Relaxed structures: AlP/AlP0.8125Sb0.1875 on AlP0.8125Sb0.1875(110)

Each layer is strained to the substrate's lattice, and an alloy is one quasirandom cell.

A superlattice of the two layers (Al64P58Sb6), relaxed in r2SCAN:
128
Lattice="7.9125 0 0 0 11.19 0 0 0 31.06" pbc="T T T"
Al 0.01 11.166 0.934
Al 3.946 11.166 0.934
P 1.978 4.205 0.966
P 5.934 4.208 1.029
Al 0.004 5.556 0.966
Al 3.952 5.556 0.966
P 1.978 9.801 1.018
P 5.934 9.796 0.971
P 3.959 1.392 2.857
P 7.91 1.392 2.857
Al 1.978 2.761 2.859
Al 5.934 2.767 2.903
P 3.959 7.001 2.865
P 7.91 7.001 2.865
Al 1.978 8.369 2.904
Al 5.934 8.381 2.884
P 1.978 4.195 4.766
P 5.934 4.199 4.796
Al 0 5.571 4.773
Al 3.957 5.571 4.773
P 1.978 9.796 4.799
P 5.934 9.797 4.79
Al 0.001 11.166 4.776
Al 3.955 11.166 4.776
P 0.001 1.403 6.684
P 3.956 1.403 6.684
Al 1.978 2.777 6.682
Al 5.934 2.774 6.694
P 0.001 6.994 6.685
P 3.955 6.994 6.685
Al 1.978 8.367 6.694
Al 5.934 8.367 6.69
P 1.978 4.198 8.593
P 5.934 4.2 8.594
Al 0 5.57 8.593
Al 3.956 5.57 8.593
P 1.978 9.795 8.594
P 5.934 9.794 8.594
Al 0.001 11.167 8.593
Al 3.955 11.167 8.593
P 0.001 1.402 10.503
P 3.956 1.402 10.503
Al 1.978 2.776 10.505
Al 5.934 2.773 10.493
P 0.001 6.993 10.503
P 3.955 6.993 10.503
Al 1.978 8.367 10.493
Al 5.934 8.367 10.497
P 1.978 4.194 12.421
P 5.934 4.198 12.392
Al -0.001 5.571 12.415
Al 3.957 5.571 12.415
P 1.978 9.795 12.389
P 5.934 9.796 12.398
Al 0.001 11.165 12.411
Al 3.956 11.165 12.411
P 3.959 1.389 14.331
P 7.91 1.389 14.331
Al 1.978 2.757 14.326
Al 5.934 2.763 14.283
P 3.959 6.999 14.323
P 7.91 6.999 14.323
Al 1.978 8.365 14.281
Al 5.934 8.377 14.303
P 1.978 4.202 16.221
P 5.934 4.206 16.158
Al 0.005 5.551 16.221
Al 3.952 5.551 16.221
P 1.978 9.798 16.169
P 5.934 9.794 16.216
Al 0.011 11.16 16.254
Al 3.945 11.16 16.254
Al 5.934 2.737 18.003
Al 1.978 8.315 18
Al 5.934 8.276 18.042
P 0.028 1.46 18.13
P 3.928 1.46 18.13
P 0.025 6.956 18.135
P 3.931 6.956 18.135
Al 1.978 2.861 18.177
Al 3.958 0.261 20.177
Al 7.911 0.261 20.177
P 1.978 4.209 20.185
Sb 5.934 4.201 20.155
Al 0.134 5.708 20.178
Al 3.822 5.708 20.178
Sb 1.978 9.795 20.151
Sb 5.934 9.793 20.16
P 0.026 1.449 22.232
P 3.93 1.449 22.232
Al 1.978 2.846 22.186
P 0.022 6.965 22.219
P 3.935 6.965 22.219
Al 5.934 2.731 22.302
Al 1.978 8.319 22.302
Al 5.934 8.291 22.285
P 1.978 4.211 24.124
P 5.934 4.215 24.123
Al 0.009 5.541 24.124
Al 3.948 5.541 24.124
P 1.978 9.804 24.123
P 5.934 9.797 24.123
Al 0.019 11.161 24.124
Al 3.937 11.161 24.124
Al 5.934 2.732 25.945
Al 1.978 8.319 25.944
P 0.026 1.45 26.015
P 3.93 1.45 26.015
P 0.022 6.965 26.029
P 3.935 6.965 26.029
Al 5.934 8.292 25.962
Al 1.978 2.847 26.062
Al 3.958 0.263 28.071
Al 7.911 0.263 28.071
P 1.978 4.21 28.062
Sb 5.934 4.202 28.092
Al 0.135 5.71 28.068
Al 3.821 5.71 28.068
Sb 1.978 9.796 28.096
Sb 5.934 9.795 28.086
P 0.028 1.462 30.117
P 3.928 1.462 30.117
Al 1.978 2.864 30.072
P 0.026 6.958 30.112
P 3.931 6.958 30.112
Al 5.934 2.74 30.245
Al 1.978 8.319 30.248
Al 5.934 8.279 30.204
